Relaxed structures from a DFT study of a Ge vacancy near the interface of pseudomorphic Si0.75Ge0.25 on Si(001)

They can include metastable forms and reference structures, such as a clean host or a free molecule. Learned potentials proposed many of the starting structures, and made any amorphous part.

A periodic cell (Ge29Si210, charge -4), relaxed in r2SCAN:
239
Lattice="12.174 0 0 0 12.174 0 0 0 32.9198" pbc="T T T"
Si 7.929 0.605 0.703
Si 11.577 1.861 0.707
Si 3.054 3.04 0.728
Si 6.694 4.297 0.709
Ge 10.357 5.48 0.731
Si 1.845 6.69 0.73
Si 5.485 7.933 0.727
Ge 9.135 9.14 0.729
Ge 0.643 10.312 0.709
Si 4.283 11.573 0.735
Ge 0.033 0.035 2.108
Si 3.683 1.227 2.104
Ge 7.332 2.453 2.103
Si 10.991 3.641 2.126
Si 2.433 4.859 2.087
Si 6.13 6.121 2.082
Si 9.771 7.317 2.143
Si 1.253 8.486 2.135
Si 4.878 9.749 2.113
Si 8.493 10.986 2.109
Si 1.888 0.622 3.49
Si 5.496 1.811 3.49
Si 9.187 3.041 3.502
Si 0.627 4.285 3.484
Ge 4.278 5.506 3.472
Si 7.937 6.727 3.473
Si 11.602 7.901 3.504
Si 3.066 9.143 3.498
Si 6.696 10.365 3.49
Ge 10.328 11.578 3.523
Si 7.331 8.54 4.833
Si 6.125 0.02 4.872
Si 9.751 1.258 4.922
Ge 1.239 2.446 4.899
Ge 4.908 3.638 4.918
Ge 8.564 4.89 4.885
Si 0.036 6.086 4.887
Si 3.652 7.33 4.883
Si 10.998 9.72 4.857
Si 2.494 10.988 4.851
Ge 0.646 10.38 6.249
Si 4.295 11.63 6.227
Si 7.927 0.662 6.267
Si 11.563 1.844 6.305
Si 3.063 3.061 6.319
Si 6.752 4.264 6.313
Si 10.415 5.478 6.288
Si 1.859 6.69 6.26
Ge 5.528 7.891 6.259
Ge 9.168 9.115 6.256
Si 9.75 7.267 7.65
Si 1.238 8.511 7.61
Ge 4.92 9.808 7.635
Si 0.032 0.041 7.673
Si 3.696 1.235 7.651
Si 7.367 2.459 7.682
Si 10.998 3.668 7.684
Si 2.465 4.885 7.666
Si 6.148 6.059 7.692
Ge 8.597 11.026 7.688
Si 1.866 0.64 9.01
Si 5.522 1.869 9.012
Si 4.31 5.45 9.027
Ge 11.58 7.929 9.023
Ge 3.039 9.154 9.026
Si 6.749 10.382 9.043
Si 9.189 3.061 9.084
Si 0.651 4.282 9.05
Si 7.986 6.636 9.062
Si 10.437 11.656 9.12
Ge 6.179 0.06 10.426
Si 1.284 2.442 10.391
Si 4.934 3.654 10.425
Si 0.012 6.096 10.418
Ge 3.675 7.272 10.435
Ge 7.339 8.515 10.403
Si 10.977 9.777 10.43
Si 2.409 10.997 10.397
Si 9.877 1.32 10.522
Si 8.644 4.867 10.499
Si 8.031 0.684 11.835
Si 3.077 3.079 11.759
Si 6.769 4.267 11.791
Si 1.814 6.652 11.791
Si 5.513 7.87 11.811
Si 9.155 9.17 11.798
Si 0.629 10.345 11.787
Ge 4.257 11.602 11.784
Ge 11.718 2.038 12.005
Ge 10.532 5.368 11.997
Si 2.132 4.748 13.129
Si 9.687 7.319 13.121
Si 1.212 8.5 13.124
Si 3.66 1.272 13.162
Si 7.538 2.536 13.197
Si 6.016 6.029 13.174
Ge 4.88 9.711 13.19
Si 8.559 10.988 13.168
Si 0.058 12.159 13.155
Si 11.885 3.946 13.862
Si 1.853 0.585 14.537
Ge 5.577 1.87 14.508
Si 9.451 3.202 14.544
Si 4.074 5.404 14.456
Si 7.871 6.679 14.516
Ge 11.514 7.929 14.525
Si 2.999 9.087 14.539
Si 6.739 10.362 14.546
Si 10.388 11.583 14.523
Ge 1.021 2.523 15.688
Ge 12.059 5.846 15.688
Ge 9.714 1.247 15.906
Si 4.801 3.674 15.883
Si 8.493 4.868 15.903
Si 3.589 7.238 15.862
Si 7.284 8.505 15.885
Si 10.929 9.774 15.911
Si 2.422 10.928 15.886
Si 6.077 12.158 15.908
Si 2.926 3.037 17.157
Si 6.641 4.268 17.232
Si 1.726 6.598 17.155
Si 5.43 7.889 17.221
Si 4.233 11.547 17.247
Si 7.869 0.596 17.28
Si 11.566 1.799 17.293
Si 10.294 5.482 17.275
Si 9.104 9.124 17.259
Si 0.589 10.344 17.262
Si 3.585 1.228 18.559
Si 7.255 2.441 18.608
Si 10.916 3.639 18.616
Si 2.387 4.842 18.577
Si 6.054 6.084 18.609
Si 9.711 7.303 18.632
Si 1.173 8.456 18.552
Si 4.836 9.713 18.601
Si 8.489 10.942 18.63
Si 12.153 12.155 18.645
Si 5.418 1.823 19.948
Si 2.996 9.092 19.941
Si 1.808 0.597 19.981
Si 9.092 3.035 19.976
Si 0.575 4.25 19.97
Si 4.215 5.466 19.951
Si 7.878 6.695 19.981
Si 11.545 7.905 19.976
Si 6.658 10.327 19.978
Si 10.32 11.547 19.992
Si 9.705 1.208 21.341
Si 1.191 2.428 21.338
Si 4.832 3.646 21.326
Si 8.492 4.863 21.34
Si 12.152 6.076 21.339
Si 3.62 7.288 21.328
Si 2.411 10.929 21.322
Si 6.046 12.17 21.321
Si 7.272 8.512 21.352
Si 10.936 9.724 21.35
Si 7.877 0.597 22.696
Si 11.539 1.82 22.702
Si 3.017 3.039 22.702
Si 6.663 4.252 22.696
Si 10.324 5.471 22.702
Si 1.802 6.689 22.705
Si 5.445 7.901 22.703
Si 9.107 9.117 22.709
Si 0.59 10.342 22.705
Si 4.233 11.548 22.693
Si 3.63 1.207 24.059
Si 7.28 2.426 24.062
Si 10.937 3.647 24.069
Si 2.416 4.865 24.07
Si 6.064 6.077 24.067
Si 9.72 7.294 24.073
Si 1.2 8.517 24.071
Si 4.85 9.731 24.067
Si 8.501 10.951 24.067
Si 12.156 12.171 24.068
Si 1.81 0.608 25.434
Si 5.459 1.816 25.428
Si 9.11 3.036 25.43
Si 0.592 4.259 25.435
Si 4.244 5.472 25.436
Si 7.895 6.685 25.435
Si 11.549 7.909 25.436
Si 3.028 9.129 25.436
Si 6.679 10.339 25.433
Si 10.331 11.562 25.433
Si 9.729 1.216 26.799
Si 1.209 2.436 26.801
Si 4.859 3.645 26.796
Si 8.508 4.86 26.799
Si 12.164 6.086 26.802
Si 3.643 7.303 26.798
Si 7.297 8.516 26.798
Si 10.947 9.739 26.8
Si 2.425 10.959 26.799
Si 6.075 12.168 26.797
Si 7.904 0.606 28.162
Si 11.559 1.829 28.166
Si 3.039 3.044 28.166
Si 6.684 4.253 28.165
Si 10.338 5.471 28.163
Si 1.821 6.698 28.165
Si 5.473 7.908 28.162
Si 9.124 9.13 28.165
Si 0.603 10.35 28.164
Si 4.253 11.566 28.168
Si 0.005 0.005 29.53
Si 3.654 1.223 29.536
Si 7.3 2.43 29.533
Si 10.957 3.654 29.539
Si 2.438 4.875 29.53
Si 6.08 6.082 29.529
Si 9.735 7.301 29.526
Si 1.222 8.527 29.532
Si 4.872 9.737 29.525
Si 8.521 10.96 29.533
Si 1.832 0.612 30.901
Si 5.479 1.83 30.91
Si 9.127 3.042 30.899
Si 0.619 4.267 30.898
Si 4.26 5.483 30.907
Si 7.906 6.698 30.89
Si 11.568 7.909 30.885
Si 3.057 9.129 30.898
Si 6.695 10.352 30.895
Si 10.355 11.575 30.892
Si 8.505 4.871 32.248
Si 10.965 9.739 32.23
Si 6.097 0.001 32.27
Si 9.754 1.223 32.269
Si 1.232 2.444 32.267
Si 4.87 3.66 32.277
Si 0.032 6.101 32.258
Si 3.661 7.31 32.281
Si 7.286 8.519 32.252
Si 2.484 10.967 32.254

A periodic cell (Ge29Si210, charge -3, net moment 1 μB), relaxed in r2SCAN:
239
Lattice="12.174 0 0 0 12.174 0 0 0 32.9198" pbc="T T T"
Si 7.929 0.606 0.704
Si 11.578 1.86 0.708
Si 3.055 3.04 0.729
Si 6.695 4.297 0.709
Ge 10.357 5.481 0.732
Si 1.845 6.69 0.729
Si 5.485 7.934 0.726
Ge 9.136 9.141 0.73
Ge 0.644 10.313 0.71
Si 4.284 11.573 0.734
Ge 0.034 0.035 2.109
Si 3.684 1.227 2.105
Ge 7.333 2.454 2.103
Si 10.992 3.641 2.127
Si 2.433 4.86 2.088
Si 6.131 6.122 2.083
Si 9.772 7.318 2.143
Si 1.255 8.488 2.135
Si 4.879 9.75 2.112
Si 8.494 10.988 2.109
Si 1.888 0.622 3.491
Si 5.497 1.811 3.491
Si 9.187 3.042 3.502
Si 0.628 4.285 3.485
Ge 4.279 5.507 3.473
Si 7.938 6.728 3.473
Si 11.604 7.903 3.503
Si 3.069 9.143 3.499
Si 6.697 10.367 3.49
Ge 10.329 11.579 3.523
Si 7.331 8.541 4.833
Si 6.126 0.021 4.874
Si 9.752 1.259 4.922
Ge 1.241 2.447 4.899
Ge 4.909 3.639 4.919
Ge 8.566 4.891 4.885
Si 0.037 6.088 4.888
Si 3.655 7.331 4.885
Si 10.999 9.721 4.858
Si 2.495 10.989 4.852
Ge 0.647 10.38 6.25
Si 4.295 11.631 6.227
Si 7.928 0.663 6.269
Si 11.564 1.845 6.305
Si 3.064 3.062 6.319
Si 6.753 4.264 6.313
Si 10.416 5.478 6.287
Si 1.86 6.692 6.26
Ge 5.53 7.892 6.261
Ge 9.168 9.117 6.256
Si 9.752 7.268 7.649
Si 1.239 8.513 7.611
Ge 4.92 9.809 7.635
Si 0.033 0.042 7.672
Si 3.697 1.236 7.652
Si 7.367 2.461 7.683
Si 10.999 3.669 7.684
Si 2.466 4.887 7.666
Si 6.15 6.059 7.693
Ge 8.598 11.027 7.689
Si 1.867 0.641 9.011
Si 5.523 1.869 9.014
Si 4.312 5.451 9.028
Ge 11.58 7.931 9.023
Ge 3.04 9.155 9.027
Si 6.75 10.383 9.043
Si 9.191 3.062 9.084
Si 0.652 4.282 9.051
Si 7.989 6.637 9.063
Si 10.438 11.657 9.119
Ge 6.18 0.061 10.427
Si 1.285 2.443 10.392
Si 4.935 3.655 10.426
Si 0.013 6.097 10.417
Ge 3.677 7.274 10.435
Ge 7.34 8.516 10.403
Si 10.979 9.779 10.43
Si 2.41 10.998 10.398
Si 9.879 1.322 10.522
Si 8.647 4.867 10.501
Si 8.032 0.684 11.835
Si 3.077 3.079 11.76
Si 6.77 4.268 11.792
Si 1.815 6.654 11.791
Si 5.514 7.871 11.81
Si 9.156 9.171 11.798
Si 0.63 10.346 11.787
Ge 4.258 11.602 11.785
Ge 11.719 2.038 12.006
Ge 10.534 5.371 11.998
Si 2.131 4.749 13.13
Si 9.687 7.32 13.122
Si 1.212 8.501 13.125
Si 3.662 1.272 13.163
Si 7.539 2.537 13.197
Si 6.016 6.03 13.174
Ge 4.88 9.711 13.19
Si 8.56 10.989 13.169
Si 0.059 12.159 13.155
Si 11.885 3.943 13.863
Si 1.854 0.584 14.538
Ge 5.578 1.871 14.509
Si 9.454 3.2 14.546
Si 4.074 5.404 14.457
Si 7.87 6.679 14.516
Ge 11.515 7.929 14.525
Si 2.999 9.088 14.539
Si 6.739 10.362 14.546
Si 10.389 11.582 14.523
Ge 1.019 2.521 15.687
Ge 12.059 5.846 15.687
Ge 9.715 1.246 15.908
Si 4.801 3.675 15.883
Si 8.495 4.869 15.902
Si 3.589 7.238 15.862
Si 7.284 8.505 15.886
Si 10.929 9.774 15.912
Si 2.423 10.928 15.887
Si 6.078 12.159 15.908
Si 2.925 3.04 17.156
Si 6.642 4.267 17.232
Si 1.726 6.598 17.155
Si 5.429 7.889 17.221
Si 4.234 11.547 17.247
Si 7.869 0.595 17.281
Si 11.566 1.799 17.295
Si 10.294 5.482 17.275
Si 9.104 9.124 17.26
Si 0.589 10.344 17.262
Si 3.583 1.229 18.558
Si 7.255 2.441 18.609
Si 10.917 3.64 18.617
Si 2.387 4.843 18.578
Si 6.055 6.084 18.608
Si 9.711 7.303 18.632
Si 1.172 8.456 18.553
Si 4.836 9.714 18.602
Si 8.489 10.942 18.631
Si 12.154 12.154 18.646
Si 5.417 1.824 19.947
Si 2.996 9.092 19.941
Si 1.808 0.597 19.982
Si 9.092 3.035 19.977
Si 0.575 4.25 19.971
Si 4.216 5.465 19.952
Si 7.878 6.695 19.981
Si 11.545 7.904 19.977
Si 6.658 10.326 19.979
Si 10.32 11.546 19.992
Si 9.705 1.208 21.341
Si 1.192 2.428 21.339
Si 4.833 3.646 21.327
Si 8.491 4.863 21.34
Si 12.152 6.076 21.34
Si 3.62 7.288 21.328
Si 2.412 10.929 21.323
Si 6.045 12.17 21.32
Si 7.273 8.511 21.352
Si 10.936 9.724 21.351
Si 7.877 0.597 22.695
Si 11.539 1.819 22.702
Si 3.017 3.038 22.703
Si 6.664 4.251 22.697
Si 10.324 5.471 22.703
Si 1.802 6.689 22.705
Si 5.445 7.9 22.704
Si 9.107 9.117 22.711
Si 0.59 10.342 22.705
Si 4.233 11.547 22.694
Si 3.631 1.207 24.06
Si 7.281 2.426 24.063
Si 10.938 3.647 24.069
Si 2.417 4.865 24.071
Si 6.064 6.077 24.068
Si 9.721 7.294 24.074
Si 1.201 8.517 24.071
Si 4.851 9.731 24.068
Si 8.5 10.951 24.067
Si 12.156 12.171 24.069
Si 1.81 0.608 25.434
Si 5.459 1.816 25.429
Si 9.111 3.035 25.43
Si 0.592 4.258 25.436
Si 4.244 5.472 25.436
Si 7.895 6.685 25.435
Si 11.55 7.909 25.437
Si 3.028 9.129 25.436
Si 6.679 10.339 25.434
Si 10.331 11.562 25.433
Si 9.73 1.216 26.801
Si 1.209 2.436 26.802
Si 4.859 3.645 26.797
Si 8.509 4.86 26.8
Si 12.165 6.086 26.803
Si 3.643 7.303 26.798
Si 7.297 8.516 26.799
Si 10.947 9.739 26.8
Si 2.426 10.958 26.8
Si 6.076 12.169 26.798
Si 7.904 0.606 28.164
Si 11.56 1.829 28.167
Si 3.039 3.044 28.167
Si 6.685 4.253 28.166
Si 10.338 5.472 28.164
Si 1.821 6.698 28.166
Si 5.473 7.908 28.162
Si 9.124 9.13 28.166
Si 0.604 10.349 28.164
Si 4.253 11.566 28.168
Si 0.006 0.004 29.53
Si 3.654 1.223 29.536
Si 7.3 2.431 29.534
Si 10.958 3.655 29.539
Si 2.439 4.875 29.531
Si 6.08 6.083 29.529
Si 9.736 7.301 29.527
Si 1.223 8.527 29.532
Si 4.873 9.737 29.525
Si 8.522 10.96 29.533
Si 1.832 0.613 30.902
Si 5.479 1.831 30.91
Si 9.128 3.042 30.899
Si 0.62 4.267 30.899
Si 4.261 5.484 30.907
Si 7.907 6.698 30.89
Si 11.568 7.909 30.885
Si 3.057 9.129 30.898
Si 6.695 10.352 30.895
Si 10.356 11.575 30.893
Si 8.507 4.871 32.249
Si 10.966 9.739 32.232
Si 6.098 0.002 32.271
Si 9.754 1.223 32.27
Si 1.233 2.444 32.268
Si 4.87 3.661 32.277
Si 0.032 6.102 32.259
Si 3.662 7.311 32.281
Si 7.287 8.52 32.254
Si 2.485 10.967 32.254

A periodic cell (Ge29Si210, charge -1, net moment 1 μB), relaxed in r2SCAN:
239
Lattice="12.174 0 0 0 12.174 0 0 0 32.9198" pbc="T T T"
Si 7.916 0.599 0.696
Si 11.566 1.854 0.702
Si 3.04 3.033 0.72
Si 6.681 4.287 0.7
Ge 10.344 5.475 0.724
Si 1.831 6.685 0.717
Si 5.471 7.925 0.713
Ge 9.123 9.134 0.721
Ge 0.63 10.311 0.7
Si 4.27 11.566 0.721
Ge 0.016 0.027 2.1
Si 3.662 1.215 2.091
Ge 7.312 2.442 2.094
Si 10.971 3.633 2.118
Si 2.41 4.853 2.073
Si 6.107 6.11 2.066
Si 9.752 7.309 2.131
Si 1.233 8.482 2.118
Si 4.86 9.739 2.094
Si 8.476 10.978 2.097
Si 1.868 0.609 3.482
Si 5.472 1.796 3.475
Si 9.163 3.031 3.49
Si 0.608 4.275 3.473
Ge 4.252 5.5 3.453
Si 7.911 6.713 3.452
Si 11.583 7.894 3.487
Si 3.044 9.137 3.476
Si 6.673 10.352 3.47
Ge 10.309 11.57 3.509
Si 7.297 8.521 4.808
Si 10.977 9.71 4.84
Si 2.471 10.972 4.841
Si 9.72 1.245 4.908
Ge 1.215 2.434 4.884
Ge 4.874 3.627 4.888
Ge 8.535 4.881 4.868
Si 0.012 6.079 4.871
Si 3.619 7.326 4.857
Si 6.091 12.172 4.854
Si 7.885 0.641 6.241
Si 1.833 6.684 6.241
Ge 5.484 7.891 6.231
Ge 9.137 9.093 6.217
Ge 0.624 10.358 6.236
Si 4.267 11.61 6.223
Si 11.537 1.826 6.283
Si 3.039 3.048 6.298
Si 6.707 4.256 6.279
Si 10.387 5.467 6.264
Si 0.005 0.02 7.647
Si 3.661 1.222 7.638
Si 7.301 2.442 7.637
Si 2.442 4.877 7.638
Si 6.088 6.056 7.648
Si 9.725 7.259 7.623
Si 1.209 8.492 7.607
Ge 4.886 9.788 7.639
Ge 8.55 10.988 7.642
Si 10.963 3.653 7.652
Si 1.831 0.628 8.995
Si 5.475 1.861 9.008
Si 9.124 3.031 9.007
Si 0.628 4.266 9.007
Si 4.273 5.439 9.017
Si 7.92 6.652 8.987
Ge 11.549 7.904 9.022
Ge 3.002 9.134 9.034
Si 6.723 10.368 9.036
Si 10.392 11.596 9.049
Ge 6.153 0.054 10.415
Si 9.813 1.257 10.4
Si 1.221 2.435 10.364
Si 4.872 3.645 10.43
Si 8.529 4.857 10.368
Si 12.14 6.041 10.405
Ge 3.632 7.244 10.445
Ge 7.317 8.496 10.395
Si 10.956 9.764 10.42
Si 2.381 10.996 10.39
Si 8.028 0.656 11.802
Si 3.003 3.062 11.766
Si 6.736 4.252 11.765
Ge 10.392 5.225 11.841
Si 1.743 6.65 11.805
Si 5.487 7.858 11.806
Si 9.158 9.108 11.794
Si 0.592 10.397 11.784
Ge 4.237 11.597 11.774
Ge 11.542 2.114 11.861
Si 0.012 0.093 13.118
Si 9.697 7.21 13.101
Si 1.197 8.535 13.12
Si 3.683 1.283 13.155
Si 7.615 2.549 13.157
Si 2.15 4.77 13.175
Si 6.02 6.021 13.166
Ge 4.879 9.713 13.182
Si 8.571 10.962 13.15
Si 1.855 0.601 14.505
Ge 5.631 1.889 14.492
Si 9.583 3.259 14.517
Si 0.103 4.06 14.453
Si 4.102 5.419 14.492
Si 7.875 6.674 14.516
Ge 11.509 7.915 14.501
Si 2.999 9.101 14.535
Si 6.749 10.364 14.535
Si 10.397 11.59 14.505
Si 6.112 0 15.895
Ge 9.767 1.272 15.885
Ge 1.162 2.429 15.887
Si 4.864 3.682 15.89
Si 8.556 4.886 15.898
Ge 12.13 6.005 15.886
Si 3.623 7.272 15.877
Si 7.309 8.516 15.88
Si 10.944 9.774 15.897
Si 2.429 10.949 15.878
Si 3.048 3.055 17.25
Si 6.703 4.274 17.238
Si 5.468 7.907 17.228
Si 4.26 11.565 17.235
Si 7.904 0.626 17.268
Si 10.304 5.506 17.333
Si 1.824 6.663 17.259
Si 9.125 9.14 17.259
Si 0.605 10.349 17.257
Si 11.571 1.79 17.351
Si 3.641 1.214 18.605
Si 7.29 2.449 18.621
Si 2.439 4.861 18.634
Si 6.094 6.097 18.61
Si 1.208 8.508 18.608
Si 4.864 9.735 18.602
Si 8.518 10.966 18.623
Si 10.943 3.653 18.652
Si 9.728 7.339 18.663
Si 0.004 12.14 18.672
Si 1.835 0.601 20
Si 5.464 1.829 19.979
Si 9.115 3.043 20.001
Si 0.607 4.261 19.998
Si 4.27 5.481 19.984
Si 7.899 6.712 20.001
Si 11.569 7.923 20.002
Si 3.038 9.126 19.971
Si 6.686 10.349 19.977
Si 10.337 11.55 20.009
Si 6.079 0 21.343
Si 4.866 3.653 21.35
Si 3.651 7.307 21.345
Si 9.729 1.214 21.358
Si 1.216 2.432 21.356
Si 8.512 4.876 21.356
Si 0.001 6.09 21.357
Si 7.291 8.533 21.36
Si 10.953 9.736 21.373
Si 2.441 10.947 21.354
Si 7.903 0.603 22.715
Si 11.56 1.825 22.715
Si 3.041 3.046 22.716
Si 6.69 4.26 22.718
Si 10.344 5.479 22.715
Si 1.828 6.7 22.715
Si 5.469 7.918 22.719
Si 9.122 9.127 22.725
Si 0.611 10.351 22.721
Si 4.262 11.562 22.716
Si 12.173 0.003 24.082
Si 3.65 1.218 24.076
Si 7.3 2.432 24.078
Si 10.953 3.653 24.078
Si 2.433 4.872 24.079
Si 6.081 6.088 24.078
Si 9.734 7.301 24.084
Si 1.217 8.523 24.082
Si 4.867 9.741 24.085
Si 8.517 10.956 24.084
Si 1.825 0.614 25.443
Si 5.475 1.824 25.441
Si 9.127 3.04 25.441
Si 0.606 4.264 25.441
Si 4.258 5.479 25.442
Si 7.909 6.691 25.444
Si 11.563 7.913 25.443
Si 3.04 9.134 25.445
Si 6.693 10.346 25.447
Si 10.345 11.567 25.444
Si 6.083 0 26.807
Si 9.738 1.219 26.809
Si 1.217 2.44 26.806
Si 4.867 3.651 26.803
Si 8.517 4.864 26.806
Si 12.171 6.088 26.807
Si 3.65 7.306 26.803
Si 7.305 8.519 26.806
Si 10.955 9.74 26.806
Si 2.433 10.962 26.806
Si 7.909 0.609 28.169
Si 11.566 1.831 28.171
Si 3.044 3.047 28.169
Si 6.691 4.256 28.169
Si 10.343 5.474 28.167
Si 1.826 6.699 28.167
Si 5.477 7.91 28.164
Si 9.13 9.131 28.17
Si 0.609 10.351 28.167
Si 4.257 11.568 28.171
Si 0.004 0.003 29.53
Si 3.652 1.222 29.535
Si 7.299 2.431 29.535
Si 10.956 3.654 29.539
Si 2.436 4.874 29.53
Si 6.079 6.083 29.529
Si 9.734 7.3 29.527
Si 1.22 8.525 29.53
Si 4.872 9.736 29.524
Si 8.521 10.959 29.533
Si 1.828 0.611 30.898
Si 5.474 1.827 30.906
Si 9.125 3.04 30.897
Si 0.616 4.266 30.896
Si 4.256 5.48 30.902
Si 7.903 6.695 30.887
Si 11.564 7.908 30.882
Si 3.053 9.126 30.892
Si 6.692 10.349 30.892
Si 10.351 11.573 30.89
Si 8.496 4.866 32.246
Si 7.277 8.515 32.248
Si 10.954 9.736 32.227
Si 2.473 10.961 32.246
Si 9.744 1.219 32.266
Si 1.221 2.439 32.262
Si 4.858 3.654 32.27
Si 0.019 6.098 32.253
Si 3.65 7.305 32.272
Si 6.088 12.171 32.264

A periodic cell (Ge29Si210, charge -1, net moment 1 μB), relaxed in r2SCAN:
239
Lattice="12.174 0 0 0 12.174 0 0 0 32.9198" pbc="T T T"
Si 7.911 0.592 0.706
Si 11.561 1.845 0.708
Si 3.033 3.019 0.733
Si 6.676 4.281 0.709
Ge 10.34 5.467 0.728
Si 1.827 6.675 0.724
Si 5.466 7.918 0.724
Ge 9.119 9.128 0.727
Ge 0.626 10.301 0.706
Si 4.266 11.556 0.735
Ge 0.007 0.014 2.108
Si 3.648 1.198 2.111
Ge 7.3 2.435 2.107
Si 10.962 3.623 2.123
Si 2.401 4.84 2.083
Si 6.099 6.101 2.081
Si 9.744 7.3 2.136
Si 1.224 8.469 2.127
Si 4.852 9.727 2.113
Si 8.47 10.968 2.108
Si 1.85 0.585 3.505
Si 5.459 1.786 3.493
Si 9.156 3.019 3.499
Si 0.595 4.261 3.483
Ge 4.241 5.484 3.469
Si 7.908 6.702 3.464
Si 11.572 7.881 3.498
Si 3.032 9.119 3.494
Si 6.67 10.339 3.486
Ge 10.303 11.554 3.523
Si 7.298 8.507 4.827
Si 9.714 1.232 4.919
Ge 1.197 2.419 4.897
Ge 4.856 3.615 4.915
Ge 8.525 4.867 4.88
Si 12.165 6.062 4.881
Si 3.599 7.303 4.878
Si 10.965 9.692 4.86
Si 2.443 10.94 4.872
Si 6.082 12.161 4.867
Ge 5.477 7.867 6.233
Si 4.25 11.596 6.225
Si 7.883 0.627 6.253
Si 11.525 1.81 6.304
Si 3.009 3.037 6.323
Si 6.703 4.237 6.296
Si 10.374 5.446 6.285
Si 1.801 6.661 6.262
Ge 9.137 9.074 6.251
Ge 0.595 10.317 6.288
Si 3.645 1.205 7.643
Ge 4.871 9.767 7.626
Si 12.166 0.007 7.676
Si 7.311 2.425 7.655
Si 10.945 3.633 7.682
Si 2.385 4.861 7.671
Si 6.072 6.036 7.659
Si 9.713 7.227 7.66
Si 1.163 8.43 7.671
Ge 8.552 10.982 7.664
Si 1.825 0.613 9.018
Si 5.47 1.841 8.992
Si 4.234 5.433 9.002
Si 7.899 6.633 9.014
Ge 2.992 9.114 9.026
Si 6.705 10.349 9.021
Si 9.125 3.011 9.053
Si 0.583 4.225 9.079
Ge 11.507 7.801 9.135
Si 10.386 11.601 9.093
Ge 6.136 0.029 10.395
Si 1.209 2.396 10.417
Si 4.83 3.63 10.377
Si 8.474 4.83 10.404
Ge 3.613 7.236 10.436
Ge 7.295 8.495 10.395
Si 10.949 9.743 10.437
Si 2.382 10.968 10.385
Si 9.832 1.266 10.48
Si 12.071 5.905 10.593
Si 6.636 4.256 11.728
Si 7.985 0.652 11.788
Si 3.025 3.041 11.752
Si 1.761 6.62 11.834
Si 5.467 7.863 11.803
Si 9.127 9.145 11.79
Si 0.612 10.34 11.78
Ge 4.231 11.58 11.764
Ge 11.601 2.052 12
Ge 10.165 5.201 12.087
Si 0.044 0.006 13.118
Si 3.649 1.253 13.143
Si 7.405 2.519 13.098
Si 1.221 8.511 13.129
Si 2.371 4.801 13.177
Si 6.063 6.054 13.159
Si 9.66 7.308 13.152
Ge 4.879 9.715 13.183
Si 8.55 10.984 13.151
Si 9.338 3.399 14.184
Si 0.442 4.083 14.348
Si 1.859 0.568 14.509
Ge 5.54 1.872 14.499
Si 4.22 5.461 14.515
Si 7.857 6.759 14.54
Ge 11.529 7.935 14.506
Si 3.015 9.1 14.542
Si 6.736 10.389 14.534
Si 10.396 11.602 14.482
Ge 9.803 1.419 15.693
Si 8.549 4.922 15.824
Ge 0.011 5.982 15.819
Si 6.118 0.022 15.894
Ge 1.254 2.438 15.87
Si 4.892 3.694 15.902
Si 3.652 7.289 15.89
Si 7.293 8.572 15.906
Si 10.954 9.799 15.896
Si 2.457 10.945 15.888
Si 7.964 0.7 17.174
Si 6.739 4.289 17.218
Si 10.336 5.492 17.248
Si 1.835 6.678 17.243
Si 4.282 11.577 17.246
Si 11.576 1.854 17.252
Si 3.092 3.065 17.267
Si 5.473 7.936 17.252
Si 9.14 9.163 17.252
Si 0.618 10.369 17.252
Si 0 0.021 18.609
Si 3.673 1.228 18.614
Si 7.326 2.466 18.594
Si 10.959 3.673 18.614
Si 2.453 4.878 18.625
Si 6.115 6.107 18.597
Si 9.753 7.327 18.608
Si 1.223 8.523 18.596
Si 4.876 9.758 18.619
Si 8.549 11.025 18.57
Si 6.721 10.388 19.949
Si 1.833 0.629 19.969
Si 5.502 1.842 19.968
Si 9.141 3.06 19.979
Si 0.615 4.277 19.977
Si 4.287 5.494 19.971
Si 7.929 6.72 19.974
Si 11.578 7.928 19.974
Si 3.045 9.144 19.971
Si 10.357 11.584 19.976
Si 6.103 0.018 21.336
Si 9.746 1.232 21.343
Si 1.224 2.45 21.34
Si 4.886 3.666 21.335
Si 8.531 4.888 21.339
Si 0.011 6.102 21.341
Si 3.667 7.32 21.334
Si 7.321 8.555 21.325
Si 10.963 9.753 21.338
Si 2.437 10.973 21.334
Si 7.924 0.619 22.709
Si 11.573 1.838 22.706
Si 3.055 3.057 22.699
Si 6.708 4.274 22.705
Si 10.358 5.491 22.705
Si 1.84 6.709 22.701
Si 5.493 7.937 22.693
Si 9.14 9.143 22.705
Si 0.614 10.363 22.704
Si 4.269 11.58 22.695
Si 0.004 0.011 24.072
Si 3.658 1.229 24.064
Si 7.312 2.445 24.07
Si 10.963 3.663 24.071
Si 2.443 4.881 24.067
Si 6.096 6.104 24.062
Si 9.746 7.314 24.07
Si 1.224 8.534 24.067
Si 4.876 9.754 24.064
Si 8.529 10.966 24.074
Si 1.833 0.619 25.433
Si 5.484 1.833 25.431
Si 9.137 3.049 25.436
Si 0.617 4.271 25.434
Si 4.27 5.49 25.428
Si 7.92 6.702 25.434
Si 11.572 7.921 25.434
Si 3.05 9.142 25.43
Si 6.7 10.355 25.434
Si 10.354 11.573 25.44
Si 6.088 0.005 26.799
Si 9.742 1.224 26.806
Si 1.222 2.443 26.801
Si 4.874 3.659 26.794
Si 8.522 4.872 26.801
Si 0.003 6.093 26.801
Si 3.655 7.312 26.794
Si 7.308 8.526 26.799
Si 10.961 9.744 26.802
Si 2.439 10.966 26.797
Si 7.912 0.611 28.167
Si 11.571 1.833 28.169
Si 3.05 3.049 28.164
Si 6.695 4.259 28.166
Si 10.349 5.477 28.165
Si 1.832 6.701 28.163
Si 5.481 7.912 28.16
Si 9.133 9.134 28.166
Si 0.615 10.352 28.164
Si 4.262 11.57 28.167
Si 0.006 0.002 29.53
Si 3.653 1.223 29.534
Si 7.298 2.432 29.535
Si 10.956 3.654 29.539
Si 2.437 4.874 29.529
Si 6.078 6.083 29.529
Si 9.733 7.301 29.527
Si 1.222 8.525 29.529
Si 4.872 9.736 29.523
Si 8.52 10.959 29.533
Si 1.829 0.607 30.9
Si 5.474 1.824 30.91
Si 9.124 3.037 30.899
Si 0.617 4.262 30.897
Si 4.255 5.475 30.906
Si 7.902 6.693 30.89
Si 11.564 7.905 30.882
Si 3.054 9.123 30.895
Si 6.69 10.347 30.895
Si 10.351 11.571 30.892
Si 8.491 4.862 32.25
Si 10.952 9.731 32.231
Si 9.738 1.213 32.271
Si 1.217 2.432 32.267
Si 4.852 3.647 32.28
Si 0.016 6.093 32.255
Si 3.647 7.299 32.278
Si 7.272 8.511 32.254
Si 2.471 10.955 32.253
Si 6.083 12.165 32.272
